Relaxed point defects in Li2MgSnSe4 (Pc)

Each is one defect in a periodic cell, named by the atoms that it adds and removes. Nearby atoms may have rearranged, and its site needn't be the most stable one. Unless it was free, the lattice is the bulk crystal's, which may come from another functional.

Se in place of one Li atom (Li11Mg6Se25Sn6, charge -3), loosely relaxed in r2SCAN+rVV10:
48
Lattice="-6.7662 7.1722 0.001 -6.7952 0 -8.4007 -6.7371 -7.1722 8.4027" pbc="T T T"
Li -13.417 4.725 -6.258
Mg -10.125 2.526 -6.05
Li -10.115 -1.228 -4.252
Sn -13.616 1.131 -4.256
Sn -6.779 1.104 -4.171
Se -5.893 -1.27 -4.134
Se -9.298 1.17 -4.039
Li -10.117 5.993 -4.026
Se -9.376 3.918 -2.634
Se -12.733 2.313 -2.251
Se -9.657 -2.593 -2.213
Mg -7.093 -2.55 -2.231
Li -16.974 2.15 -2.153
Se -5.796 2.312 -2.156
Mg -13.293 -2.406 -2.089
Mg -6.976 4.65 -2.146
Se -9.233 6.102 -1.599
Se -9.603 1.306 -0.21
Li -13.295 0.999 -0.086
Se -15.973 1.084 -0.103
Li -7.045 1.201 -0.138
Li -13.602 -6.274 -0.026
Se -12.478 -1.369 0.043
Sn -16.806 -1.323 -0.024
Se -6.94 -1.306 -0.05
Sn -9.728 -1.227 0
Se -5.802 5.727 -0.047
Se -2.463 1.499 0.253
Sn -3.835 -0.808 0.689
Mg -10.162 -4.924 1.958
Mg -10.101 2.4 2.01
Se -12.722 -4.98 2.071
Li -13.413 -2.484 2.066
Li -7.009 -2.494 2.133
Se -12.714 2.345 2.101
Se -5.916 2.254 2.053
Se -9.509 -2.514 2.242
Se -15.991 -2.239 2.183
Se -9.089 4.696 2.197
Se -9.316 -5.875 4.145
Se -5.916 -1.247 4.078
Se -9.363 1.113 4.099
Se -12.721 -1.252 4.215
Sn -13.561 1.133 4.157
Li -10.189 -1.243 4.29
Se -5.949 -4.952 6.281
Se -9.125 -2.423 6.287
Li -9.961 -4.875 6.41

Se in place of one Li atom (Li11Mg6Se25Sn6, charge +2, atomic moments summing to 0.6 μB), loosely relaxed in r2SCAN+rVV10:
48
Lattice="-6.7662 7.1722 0.001 -6.7952 0 -8.4007 -6.7371 -7.1722 8.4027" pbc="T T T"
Mg -10.187 2.441 -6.345
Li -13.588 4.832 -6.293
Li -10.233 6.097 -4.444
Sn -13.586 1.123 -4.32
Li -10.108 -1.157 -4.203
Se -5.989 -1.172 -4.232
Sn -6.738 1.242 -4.214
Se -9.325 1.275 -4.191
Mg -6.702 4.816 -2.159
Se -9.404 4.99 -2.165
Mg -13.608 -2.405 -2.148
Se -9.354 -2.447 -2.121
Mg -6.814 -2.212 -2.083
Li -16.992 2.338 -2.068
Se -12.846 2.383 -2.069
Se -5.971 2.38 -2.106
Se -10.404 2.635 -1.672
Sn -16.949 -1.215 -0.072
Se -16.082 1.166 -0.05
Li -13.488 -6.081 -0.014
Sn -10.233 -1.4 -0.01
Se -12.737 -1.315 -0.007
Li -6.66 1.172 -0.002
Se -2.525 1.178 0.007
Se -5.951 5.875 0.011
Se -5.989 -1.251 0.103
Sn -3.47 -1.134 0.09
Se -9.286 1.026 0.098
Li -13.575 1.03 0.167
Se -16.052 -2.349 2.011
Mg -10.14 -4.854 2.085
Se -12.722 -4.8 2.077
Li -13.53 -2.405 2.103
Se -9.323 -2.402 2.106
Se -12.769 2.377 2.125
Se -5.963 2.436 2.119
Se -9.316 4.762 2.053
Li -6.79 -2.406 2.184
Mg -10.226 2.37 2.157
Se -12.71 -1.177 4.132
Se -5.852 -1.186 4.197
Li -10.172 -1.133 4.173
Sn -13.581 1.189 4.22
Se -9.346 -5.916 4.263
Se -9.299 1.253 4.256
Se -9.372 -2.391 6.241
Li -10.149 -4.788 6.347
Se -5.947 -4.812 6.281

Se in place of one Mg atom (Li12Mg5Se25Sn6, charge +2), relaxed in r2SCAN+rVV10:
48
Lattice="-6.7662 7.1722 0.001 -6.7952 0 -8.4007 -6.7371 -7.1722 8.4027" pbc="T T T"
Mg -10.237 2.342 -6.338
Li -13.627 4.78 -6.233
Se -5.939 -1.18 -4.219
Li -10.165 -1.1 -4.242
Sn -13.588 1.209 -4.193
Se -9.339 1.309 -4.179
Li -10.181 5.989 -4.213
Sn -6.832 1.154 -4.077
Li -17.012 2.437 -2.15
Se -9.365 -2.385 -2.14
Mg -6.774 -2.379 -2.107
Mg -13.56 -2.338 -2.147
Se -12.743 2.358 -2.101
Li -10.188 2.402 -2.061
Se -5.956 2.41 -2.091
Se -9.402 4.819 -2.091
Mg -6.851 4.821 -2.079
Li -13.561 -6.098 -0.064
Sn -10.223 -1.164 -0.129
Se -16.1 1.15 -0.06
Se -12.738 -1.291 0.025
Se -5.978 -1.263 0.031
Sn -3.448 -1.215 0.016
Li -13.448 1.127 0.008
Li -6.734 1.125 0.03
Se -9.295 1.161 -0.009
Se -2.565 1.164 -0.029
Sn -17.008 -1.317 0.053
Se -5.982 5.885 0.081
Se -10.17 -4.816 2.049
Se -12.751 -4.814 2.121
Se -16.053 -2.406 2.108
Se -9.346 -2.353 2.056
Li -6.702 -2.381 2.132
Li -13.52 -2.315 2.139
Se -12.726 2.388 2.082
Mg -10.132 2.37 2.095
Se -6.001 2.397 2.128
Se -9.345 4.806 2.091
Se -9.303 -5.893 4.231
Se -12.715 -1.183 4.212
Se -5.928 -1.164 4.168
Sn -13.441 1.221 4.176
Se -9.335 1.227 4.237
Li -10.185 -1.122 4.28
Se -5.98 -4.79 6.296
Se -9.341 -2.352 6.335
Li -10.187 -4.74 6.388

Se in place of one Mg atom (Li12Mg5Se25Sn6, charge -2), loosely relaxed in r2SCAN+rVV10:
48
Lattice="-6.7662 7.1722 0.001 -6.7952 0 -8.4007 -6.7371 -7.1722 8.4027" pbc="T T T"
Mg -10.232 2.311 -6.352
Li -13.57 4.742 -6.259
Li -10.179 -1.209 -4.34
Sn -6.866 1.214 -4.27
Li -10.235 6.137 -4.342
Se -6.021 -1.205 -4.191
Se -9.433 1.182 -4.214
Sn -13.616 1.157 -4.142
Li -10.29 2.616 -2.365
Mg -13.661 -2.502 -2.208
Se -9.434 -2.371 -2.191
Se -9.296 4.908 -2.227
Mg -6.861 -2.361 -2.09
Se -6.014 2.235 -2.083
Se -12.778 2.37 -2.077
Mg -6.705 4.706 -2.124
Li -16.917 2.332 -1.847
Sn -10.309 -0.931 -0.312
Se -9.436 1.474 -0.342
Se -12.802 -1.302 -0.089
Sn -3.398 -1.314 -0.047
Li -6.919 0.984 0.019
Li -13.711 1.077 0.047
Se -2.552 1.076 0.001
Se -5.953 5.811 0.038
Li -13.468 -6.094 0.106
Se -5.931 -1.4 0.098
Sn -16.926 -1.184 0.069
Se -16.207 1.159 0.228
Se -9.004 -1.17 1.808
Se -9.314 4.659 2.029
Se -16.096 -2.457 2.132
Li -13.509 -2.535 2.089
Se -12.582 2.143 2.132
Mg -10.04 2.132 2.078
Se -6.042 2.287 2.113
Se -12.606 -4.887 2.168
Li -6.828 -2.706 2.227
Se -9.186 -3.377 2.887
Se -9.263 -5.885 4.183
Li -10.072 -1.36 4.242
Se -12.627 -1.306 4.158
Se -5.926 -1.212 4.181
Sn -13.545 1.069 4.238
Se -9.333 1.277 4.408
Li -10.169 -4.95 6.314
Se -5.906 -4.88 6.302
Se -9.415 -2.509 6.446

Se in place of one Mg atom (Li12Mg5Se25Sn6, charge +1, atomic moments summing to 0.6 μB), relaxed in r2SCAN+rVV10:
48
Lattice="-6.7662 7.1722 0.001 -6.7952 0 -8.4007 -6.7371 -7.1722 8.4027" pbc="T T T"
Mg -10.217 2.329 -6.307
Li -13.594 4.777 -6.222
Se -5.919 -1.169 -4.209
Li -10.169 -1.147 -4.197
Sn -13.572 1.188 -4.173
Li -10.132 6.116 -4.212
Sn -6.85 1.162 -4.105
Se -9.372 1.258 -4.148
Mg -13.54 -2.377 -2.103
Se -9.356 -2.394 -2.072
Mg -6.771 -2.368 -2.107
Li -16.957 2.388 -2.118
Se -12.741 2.364 -2.089
Li -10.2 2.416 -2.072
Se -5.946 2.393 -2.105
Se -9.399 4.826 -2.099
Mg -6.836 4.805 -2.091
Li -13.577 -6.121 -0.084
Sn -10.189 -1.138 -0.052
Se -16.054 1.054 -0.127
Sn -16.977 -1.338 0.043
Se -12.711 -1.269 0.04
Sn -3.435 -1.222 0.021
Li -13.449 1.138 0.048
Li -6.726 1.124 0.025
Se -9.286 1.208 -0.034
Se -2.583 1.162 -0.024
Se -5.97 -1.278 0.05
Se -5.967 5.856 0.073
Se -10.439 -4.574 1.642
Se -12.922 -4.789 2.09
Se -16.09 -2.412 2.139
Li -6.72 -2.426 2.147
Se -9.339 -2.292 2.121
Se -12.688 2.367 2.123
Mg -10.117 2.369 2.094
Se -5.985 2.376 2.142
Se -9.321 4.806 2.101
Li -13.563 -2.273 2.155
Se -9.291 -5.812 4.14
Se -12.702 -1.175 4.227
Se -5.928 -1.191 4.195
Sn -13.518 1.223 4.216
Se -9.313 1.228 4.227
Li -10.179 -1.121 4.334
Li -10.153 -4.822 6.304
Se -5.917 -4.807 6.32
Se -9.322 -2.427 6.346

Se in place of one Mg atom (Li12Mg5Se25Sn6, charge -1, atomic moments summing to 0.6 μB), loosely relaxed in r2SCAN+rVV10:
48
Lattice="-6.7662 7.1722 0.001 -6.7952 0 -8.4007 -6.7371 -7.1722 8.4027" pbc="T T T"
Mg -10.202 2.328 -6.382
Li -13.566 4.744 -6.284
Li -10.156 -1.159 -4.295
Sn -6.862 1.215 -4.289
Li -10.328 5.975 -4.336
Se -6.077 -1.22 -4.192
Sn -13.586 1.195 -4.201
Se -9.42 1.235 -4.221
Li -10.261 2.522 -2.256
Mg -13.643 -2.475 -2.192
Se -9.313 4.864 -2.216
Se -9.454 -2.384 -2.137
Mg -6.873 -2.375 -2.076
Se -6.002 2.249 -2.112
Se -12.779 2.359 -2.099
Mg -6.717 4.708 -2.129
Li -16.925 2.323 -1.94
Sn -10.341 -1.044 -0.2
Se -9.387 1.316 -0.237
Sn -3.396 -1.242 -0.082
Se -2.551 1.144 -0.076
Se -12.832 -1.335 -0.023
Li -6.833 0.99 -0.016
Li -13.718 1.055 -0.023
Se -5.962 5.836 0.021
Li -13.489 -6.084 0.083
Se -5.92 -1.396 0.088
Sn -16.948 -1.12 0.068
Se -16.202 1.226 0.164
Se -9.005 -1.587 1.897
Mg -10.11 2.315 2.01
Se -9.314 4.763 2.01
Se -12.598 -4.909 2.137
Li -13.526 -2.581 2.107
Se -16.088 -2.428 2.086
Se -12.661 2.166 2.083
Se -6.004 2.311 2.062
Li -6.72 -2.653 2.268
Se -9.276 -3.587 3.318
Se -12.592 -1.324 4.145
Se -9.242 -6.037 4.187
Se -5.917 -1.186 4.202
Sn -13.477 1.046 4.218
Li -10.089 -1.072 4.304
Se -9.32 1.373 4.261
Se -5.914 -4.872 6.274
Li -10.185 -4.846 6.259
Se -9.403 -2.392 6.39

Li in place of one Se atom (Li13Mg6Se23Sn6, charge +1), relaxed in r2SCAN+rVV10:
48
Lattice="-6.7662 7.1722 0.001 -6.7952 0 -8.4007 -6.7371 -7.1722 8.4027" pbc="T T T"
Mg -10.21 2.489 -6.205
Li -13.524 5.077 -6.178
Li -10.13 -0.972 -4.307
Li -10.273 6.09 -4.289
Se -9.333 1.386 -4.156
Se -5.999 -0.768 -4.139
Sn -13.518 1.374 -4.081
Sn -6.727 1.77 -3.896
Se -9.451 -2.402 -2.259
Mg -13.562 -2.294 -2.314
Mg -6.807 4.724 -2.345
Mg -6.873 -2.153 -2.238
Li -17.128 2.368 -2.214
Se -9.376 4.793 -2.171
Li -10.203 2.388 -2.078
Se -12.752 2.565 -2.023
Se -12.739 -1.188 -0.168
Sn -10.212 -1.176 -0.194
Se -16.202 1.202 -0.173
Sn -16.989 -1.199 -0.106
Se -9.101 1.128 -0.099
Li -13.667 1.157 -0.081
Li -5.534 1.302 -0.093
Se -5.992 5.704 -0.14
Li -13.665 -6.174 0.041
Sn -3.399 -1.262 -0.049
Se -5.962 -1.185 -0.011
Se -2.85 1.232 -0.028
Li -7.686 0.014 1.77
Mg -10.267 -4.765 1.942
Li -13.539 -2.439 1.874
Se -9.283 -2.323 1.904
Mg -10.056 2.386 1.948
Se -12.801 -4.826 2.016
Li -6.711 -2.59 1.981
Se -16.096 -2.28 1.994
Se -12.625 2.274 1.968
Se -9.304 4.834 2.05
Se -6.038 2.533 2.154
Se -12.679 -1.248 3.993
Se -5.957 -1.039 3.991
Sn -13.565 1.123 4.012
Se -9.32 -5.886 4.057
Li -10.126 -1.134 4.058
Se -9.269 1.267 4.112
Se -6.167 -4.846 6.187
Se -9.364 -2.333 6.18
Li -8.938 -4.79 6.262

Li in place of one Se atom (Li13Mg6Se23Sn6, charge +3), loosely relaxed in r2SCAN+rVV10:
48
Lattice="-6.7662 7.1722 0.001 -6.7952 0 -8.4007 -6.7371 -7.1722 8.4027" pbc="T T T"
Mg -10.144 2.382 -6.276
Li -13.44 4.979 -6.065
Sn -13.644 1.188 -4.387
Li -10.201 -1.006 -4.275
Sn -6.86 1.216 -4.104
Se -9.393 1.284 -4.104
Li -10.074 5.927 -4.055
Se -5.869 -1.099 -4.033
Se -9.369 -2.497 -2.296
Mg -13.727 -2.415 -2.345
Li -16.63 1.967 -2.225
Se -12.905 2.262 -2.196
Li -10.457 2.461 -2.248
Mg -6.744 4.956 -2.218
Mg -6.751 -2.422 -2.066
Se -6.105 2.475 -2.031
Se -9.305 4.602 -1.821
Sn -10.489 -2.056 -0.148
Se -12.87 -1.486 -0.101
Li -13.579 1.007 -0.085
Li -13.59 -6.019 -0.021
Sn -17.029 -1.28 0.019
Se -16.142 1.085 0.035
Li -5.509 1.118 -0.027
Se -2.717 1.106 -0.013
Se -6.049 5.896 0.041
Se -6.021 -1.297 0.096
Sn -3.489 -1.315 0.154
Li -7.848 3.335 0.245
Se -12.789 2.333 1.919
Se -9.453 -2.523 2.024
Se -5.96 2.509 2.041
Li -13.668 -2.485 2.097
Li -6.927 -2.493 2.057
Se -16.156 -2.365 2.117
Mg -10.289 -5.028 2.167
Se -12.839 -4.851 2.154
Se -9.263 4.668 2.175
Mg -10.908 3.1 3.465
Se -9.347 1.091 3.851
Se -12.778 -1.188 4.022
Se -5.965 -1.199 4.034
Sn -13.673 1.161 3.98
Li -10.276 -1.19 4.18
Se -9.391 -5.981 4.33
Se -5.672 -4.681 5.791
Li -10.281 -4.788 6.327
Se -9.475 -2.425 6.282

Li in place of one Se atom (Li13Mg6Se23Sn6, charge -1), relaxed in r2SCAN+rVV10:
48
Lattice="-6.7662 7.1722 0.001 -6.7952 0 -8.4007 -6.7371 -7.1722 8.4027" pbc="T T T"
Mg -10.234 2.323 -6.391
Li -13.397 4.776 -6.126
Se -9.449 1.042 -4.284
Sn -6.904 1.107 -4.19
Li -10.24 5.993 -4.205
Li -10.236 -1.44 -4.094
Se -6.022 -1.275 -3.987
Sn -13.533 1.482 -4.048
Li -10.284 2.406 -2.357
Mg -6.692 5.007 -2.316
Se -6.091 2.478 -2.154
Mg -13.561 -2.287 -2.122
Li -17.121 2.473 -2.148
Se -9.271 4.699 -2.149
Mg -6.892 -2.561 -1.831
Se -9.426 -2.295 -1.827
Se -12.493 2.401 -1.411
Li -5.373 1.137 -0.207
Se -2.676 1.018 -0.109
Se -16.264 1.166 -0.071
Li -13.639 -6.061 -0.004
Sn -3.486 -1.421 -0.045
Sn -17.023 -1.227 0.009
Se -6.069 5.87 0.012
Se -12.765 -1.397 0.092
Se -5.982 -1.188 0.126
Li -13.743 0.889 0.101
Li -7.484 3.386 0.061
Sn -10.202 -0.771 0.218
Se -5.948 2.401 1.778
Se -9.254 4.365 1.82
Mg -10.445 2.001 1.882
Se -12.953 2.387 1.978
Se -12.85 -4.877 2.119
Mg -10.242 -4.751 2.057
Se -16.173 -2.408 2.1
Li -13.618 -2.416 2.144
Se -9.412 -2.372 2.16
Li -6.89 -2.321 2.238
Se -12.664 -1.041 4.038
Se -9.486 1.406 4.115
Se -9.451 -5.97 4.177
Se -5.96 -1.124 4.206
Li -10.072 -1.016 4.202
Sn -13.648 1.32 4.171
Li -10.187 -4.762 6.217
Se -6.098 -4.784 6.337
Se -9.411 -2.371 6.319

Li in place of one Se atom (Li13Mg6Se23Sn6, charge -3), relaxed in r2SCAN+rVV10:
48
Lattice="-6.7662 7.1722 0.001 -6.7952 0 -8.4007 -6.7371 -7.1722 8.4027" pbc="T T T"
Mg -10.134 2.33 -6.289
Li -13.571 4.831 -6.113
Li -10.228 -1.583 -4.331
Se -9.395 0.951 -4.172
Sn -6.86 1.08 -4.05
Li -10.152 5.905 -4.094
Sn -13.546 1.398 -3.993
Se -5.988 -1.297 -3.945
Li -10.197 2.519 -2.418
Se -8.924 4.602 -2.296
Mg -13.479 -2.283 -2.192
Li -17.143 2.305 -2.231
Se -5.863 2.411 -2.111
Se -9.592 -2.458 -1.957
Mg -7.049 -2.367 -1.709
Se -12.164 2.918 -1.05
Sn -3.935 -1.719 -0.334
Se -16.215 1.161 -0.074
Li -7.574 3.431 -0.07
Li -13.805 -6.159 0.036
Sn -16.892 -1.275 0.023
Se -12.81 -1.248 -0.044
Se -5.933 5.808 -0.027
Sn -9.979 -0.76 0.137
Se -7.038 -0.674 0.122
Se -2.752 1.03 0.065
Li -13.61 1.097 0.052
Li -5.339 1.058 0.075
Se -9.267 4.352 1.691
Mg -10.479 2.104 1.787
Li -13.495 -2.411 1.993
Mg -10.278 -4.868 2.082
Li -7.14 -2.2 2.078
Se -13 2.48 2.131
Se -5.895 2.492 2.073
Se -12.872 -4.971 2.187
Se -9.636 -2.465 2.164
Se -16.06 -2.377 2.154
Se -12.575 -1.013 3.946
Se -5.981 -1.179 4.039
Se -9.431 1.347 3.981
Se -9.456 -6.011 4.243
Li -10.026 -1.025 4.167
Sn -13.671 1.261 4.214
Mg -13.179 -2.257 6.004
Se -9.358 -2.366 6.27
Li -9.954 -4.834 6.416
Se -6.132 -4.843 6.376

Li in place of one Se atom (Li13Mg6Se23Sn6, charge +2, atomic moments summing to 0.6 μB), loosely relaxed in r2SCAN+rVV10:
48
Lattice="-6.7662 7.1722 0.001 -6.7952 0 -8.4007 -6.7371 -7.1722 8.4027" pbc="T T T"
Mg -10.176 2.325 -6.26
Li -13.468 4.978 -6.065
Sn -13.664 1.172 -4.33
Li -10.117 -1.066 -4.241
Sn -6.852 1.214 -4.121
Se -9.387 1.253 -4.081
Li -10.077 5.918 -4.091
Se -5.874 -1.108 -4.029
Se -9.477 -2.643 -2.327
Mg -13.684 -2.38 -2.285
Se -12.883 2.273 -2.175
Li -10.432 2.436 -2.209
Mg -6.708 4.956 -2.233
Mg -6.912 -2.456 -2.134
Li -16.726 1.954 -2.134
Se -6.086 2.465 -2.038
Se -9.282 4.602 -1.865
Sn -10.3 -1.394 -0.18
Li -13.586 -6.019 -0.063
Se -12.844 -1.453 -0.089
Se -6.056 -1.355 0.044
Sn -16.996 -1.312 0.021
Li -13.557 0.973 -0.03
Li -5.561 1.074 -0.023
Se -2.751 1.069 -0.014
Se -6.032 5.872 0.04
Sn -3.528 -1.357 0.114
Se -16.114 1.037 0.054
Li -7.799 3.382 0.214
Se -9.451 -2.521 1.953
Se -12.709 2.364 1.994
Se -12.867 -4.85 2.136
Mg -10.306 -4.931 2.08
Li -13.638 -2.453 2.058
Li -6.969 -2.486 2.082
Se -16.15 -2.438 2.117
Se -5.988 2.475 2.062
Se -9.286 4.634 2.125
Mg -10.892 3.174 3.652
Se -9.369 1.095 3.924
Se -12.763 -1.176 4.014
Se -5.932 -1.201 4.042
Sn -13.687 1.171 3.988
Li -10.217 -1.264 4.064
Se -9.423 -5.987 4.245
Se -5.772 -4.733 5.889
Li -10.25 -4.82 6.298
Se -9.461 -2.445 6.27

Li in place of one Se atom (Li13Mg6Se23Sn6, charge -2, atomic moments summing to 0.7 μB), loosely relaxed in r2SCAN+rVV10:
48
Lattice="-6.7662 7.1722 0.001 -6.7952 0 -8.4007 -6.7371 -7.1722 8.4027" pbc="T T T"
Mg -10.204 2.282 -6.328
Li -13.527 4.879 -6.098
Li -10.232 -1.54 -4.254
Se -9.4 0.964 -4.209
Li -10.133 5.901 -4.158
Sn -6.864 1.094 -4.107
Se -5.961 -1.274 -3.954
Sn -13.593 1.455 -3.989
Li -10.143 2.562 -2.475
Mg -13.508 -2.283 -2.185
Li -17.147 2.25 -2.239
Se -9.01 4.716 -2.223
Se -5.956 2.459 -2.15
Se -9.499 -2.539 -1.979
Mg -6.963 -2.476 -1.778
Se -12.003 2.918 -0.967
Sn -3.962 -1.725 -0.199
Se -16.182 1.123 -0.097
Li -13.857 -6.164 0.026
Sn -16.919 -1.292 0.011
Se -12.751 -1.228 -0.044
Se -2.847 0.939 0.009
Li -5.389 1.195 -0.013
Li -7.602 3.497 0.011
Se -5.958 5.824 -0.018
Se -6.608 -0.861 0.129
Sn -10.062 -0.843 0.054
Li -13.581 1.129 0.074
Se -9.292 4.44 1.816
Mg -10.513 2.208 1.87
Mg -10.256 -4.881 2.043
Li -13.482 -2.418 1.998
Se -5.973 2.499 2.041
Se -12.86 -4.969 2.136
Se -9.593 -2.475 2.109
Se -16.064 -2.446 2.107
Li -7.1 -2.218 2.168
Se -13.024 2.488 2.172
Se -12.602 -1.014 3.956
Se -9.448 1.291 3.963
Li -10.035 -1.089 4.147
Se -5.981 -1.104 4.101
Se -9.469 -6.016 4.219
Sn -13.693 1.26 4.245
Mg -13.256 -2.202 6.022
Se -9.366 -2.404 6.277
Li -10.049 -4.853 6.369
Se -6.137 -4.834 6.393

Mg in place of one Se atom (Li12Mg7Se23Sn6, charge +2), loosely relaxed in r2SCAN+rVV10:
48
Lattice="-6.7662 7.1722 0.001 -6.7952 0 -8.4007 -6.7371 -7.1722 8.4027" pbc="T T T"
Mg -10.066 2.32 -6.418
Li -7.472 0.195 -6.341
Li -13.355 4.643 -6.07
Li -10.189 6.039 -4.355
Li -10.166 -1.163 -4.261
Sn -13.57 1.155 -4.285
Se -9.258 1.171 -4.321
Se -5.97 -0.873 -4.204
Sn -6.713 1.645 -3.676
Li -10.253 2.369 -2.39
Mg -6.875 -2.338 -2.349
Se -12.751 2.412 -2.276
Se -9.45 -2.499 -2.212
Mg -13.566 -2.348 -2.202
Li -17.143 2.26 -2.2
Se -9.079 4.799 -2.083
Mg -7.159 3.293 -1.053
Li -13.725 1.132 -0.255
Se -9.222 1.23 -0.252
Sn -10.214 -1.219 -0.19
Se -5.932 -1.51 -0.098
Sn -16.93 -1.293 -0.071
Se -12.74 -1.222 -0.06
Se -16.303 1.146 -0.103
Sn -3.438 -1.38 -0.009
Se -2.296 0.9 -0.046
Se -5.952 5.436 -0.003
Li -7.145 0.388 0.871
Se -12.686 2.367 1.768
Se -9.382 -2.306 1.945
Mg -10.118 2.323 1.926
Se -5.902 2.26 1.936
Mg -10.353 -4.753 1.99
Se -16.062 -2.417 2.004
Se -9.203 4.721 2.049
Li -6.844 -2.512 2.055
Li -13.476 -2.347 2.157
Se -12.866 -4.786 2.297
Sn -13.57 1.227 3.797
Se -9.333 -5.903 4.048
Se -5.927 -1.231 4.041
Li -10.266 -1.105 4.073
Se -9.313 1.259 4.081
Se -12.831 -1.113 4.342
Se -6.202 -4.935 6.106
Se -9.358 -2.328 6.169
Li -9.071 -4.783 6.283
Mg -13.91 -0.307 6.639

Mg in place of one Se atom (Li12Mg7Se23Sn6, charge +4), loosely relaxed in r2SCAN+rVV10:
48
Lattice="-6.7662 7.1722 0.001 -6.7952 0 -8.4007 -6.7371 -7.1722 8.4027" pbc="T T T"
Mg -10.491 2.609 -6.674
Li -13.694 4.924 -6.398
Sn -13.766 1.291 -4.446
Se -12.539 5.926 -4.365
Sn -5.84 1.22 -4.23
Li -9.909 5.997 -4.208
Se -12.623 -0.982 -4.146
Mg -6.845 -2.226 -2.267
Se -12.823 2.367 -2.328
Se -9.439 -2.173 -2.208
Mg -11.291 0.155 -2.21
Mg -6.624 4.874 -2.164
Mg -13.699 -2.358 -2.139
Se -5.862 2.377 -2.056
Se -9.176 4.867 -2.056
Li -16.797 2.408 -2.012
Li -10.874 3.334 -1.264
Se -9.438 1.117 -0.442
Li -6.811 0.915 -0.21
Li -13.321 -5.956 -0.054
Se -5.785 -1.424 -0.106
Se -12.58 -1.157 -0.12
Sn -16.91 -1.138 0.006
Sn -3.24 -1.106 0.019
Se -15.955 1.206 -0.037
Se -5.895 5.994 -0.016
Sn -10.033 -1.356 0.138
Li -13.479 1.237 0.119
Se -2.362 1.25 0.117
Mg -9.999 2.341 1.78
Se -6.21 2.404 1.837
Mg -9.925 -4.736 2.042
Se -16.025 -2.382 2.045
Li -13.531 -2.321 2.026
Se -12.537 -4.681 2.053
Li -6.564 -2.252 2.089
Se -9.399 4.826 2.147
Se -9.099 -2.297 2.23
Se -12.606 2.497 2.167
Li -4.331 -3.271 4.088
Se -12.673 -1.163 4.07
Se -9.469 1.383 4.102
Se -9.303 -5.839 4.245
Li -10.186 -1.054 4.215
Sn -13.507 1.199 4.175
Se -5.811 -4.666 6.156
Se -9.407 -2.304 6.275
Li -9.96 -4.758 6.436

Mg in place of one Se atom (Li12Mg7Se23Sn6, charge +5, atomic moments summing to 0.6 μB), loosely relaxed in r2SCAN+rVV10:
48
Lattice="-6.7662 7.1722 0.001 -6.7952 0 -8.4007 -6.7371 -7.1722 8.4027" pbc="T T T"
Mg -10.616 2.672 -6.661
Li -13.651 5.122 -6.31
Sn -13.822 1.298 -4.428
Se -12.458 5.917 -4.28
Se -12.585 -0.949 -4.219
Sn -5.725 1.219 -4.172
Li -9.821 6.022 -4.249
Se -12.845 2.349 -2.309
Mg -13.689 -2.35 -2.196
Mg -6.834 -2.252 -2.23
Se -9.431 -2.195 -2.246
Mg -11.29 0.128 -2.237
Mg -6.562 4.866 -2.165
Se -9.128 4.907 -2.078
Li -16.806 2.391 -1.998
Se -5.807 2.386 -2.002
Li -10.7 3.195 -1.504
Se -9.451 1.084 -0.466
Se -12.593 -1.173 -0.156
Li -6.865 0.968 -0.209
Se -5.809 -1.357 -0.064
Sn -3.278 -1.084 -0.053
Li -13.332 -5.945 -0.021
Sn -16.879 -1.106 0.004
Se -15.941 1.236 -0.02
Se -5.872 5.994 -0.003
Sn -10.053 -1.396 0.096
Li -13.475 1.219 0.117
Se -2.379 1.239 0.257
Mg -10.119 2.207 1.755
Se -6.367 2.496 1.843
Se -16.014 -2.395 2.02
Li -13.509 -2.344 1.986
Se -9.383 4.72 2.049
Se -12.526 -4.697 2.097
Mg -9.924 -4.705 2.059
Li -6.605 -2.26 2.092
Se -9.11 -2.263 2.209
Se -12.662 2.501 2.177
Se -12.705 -1.178 4.041
Se -9.525 1.354 4.106
Li -4.304 -3.335 4.156
Li -10.213 -1.076 4.199
Sn -13.521 1.181 4.193
Se -9.319 -5.793 4.282
Se -5.828 -4.676 6.168
Se -9.402 -2.28 6.261
Li -9.905 -4.747 6.524

Sn in place of one Se atom (Li12Mg6Se23Sn7, charge -2), loosely relaxed in r2SCAN+rVV10:
48
Lattice="-6.7662 7.1722 0.001 -6.7952 0 -8.4007 -6.7371 -7.1722 8.4027" pbc="T T T"
Mg -10.719 2.298 -6.897
Li -13.695 4.978 -6.24
Se -9.267 4.088 -5.953
Se -5.8 -1.166 -4.217
Li -10.326 -0.777 -4.173
Sn -13.774 1.236 -4.229
Sn -6.675 1.258 -4.188
Sn -9.393 2.075 -4.204
Li -10.019 5.739 -4.147
Se -9.264 4.038 -2.333
Se -9.397 -2.057 -2.151
Se -13.015 2.458 -2.15
Li -16.902 2.655 -2.175
Mg -13.666 -2.357 -2.126
Mg -6.787 -2.179 -2.104
Se -5.657 2.289 -2.061
Mg -6.725 4.604 -2.129
Li -10.664 2.163 -1.679
Se -16.089 1.4 -0.216
Sn -3.077 -1.331 -0.081
Li -6.834 1.015 -0.132
Se -2.409 1.245 -0.08
Se -6.078 5.866 -0.053
Li -13.417 -6.038 0.036
Se -5.81 -1.267 0.028
Li -13.64 1.137 0.002
Se -12.78 -1.29 0.057
Sn -10.23 -1.226 0.098
Se -9.395 1.166 0.116
Sn -16.902 -1.131 0.217
Mg -9.903 -4.829 2.015
Se -6.371 2.442 2.016
Se -12.427 -4.863 2.097
Li -13.51 -2.607 2.122
Se -9.248 -2.338 2.146
Li -6.707 -2.319 2.064
Se -12.748 2.376 2.103
Mg -10.161 2.546 2.186
Se -2.642 -2.219 2.444
Se -9.234 -6.105 4.145
Se -12.695 -1.259 4.153
Se -6.002 -1.086 4.2
Sn -13.483 1.147 4.203
Li -10.175 -1.193 4.253
Se -9.499 1.23 4.254
Li -9.89 -4.785 6.233
Se -5.901 -4.754 6.236
Se -9.37 -2.325 6.305
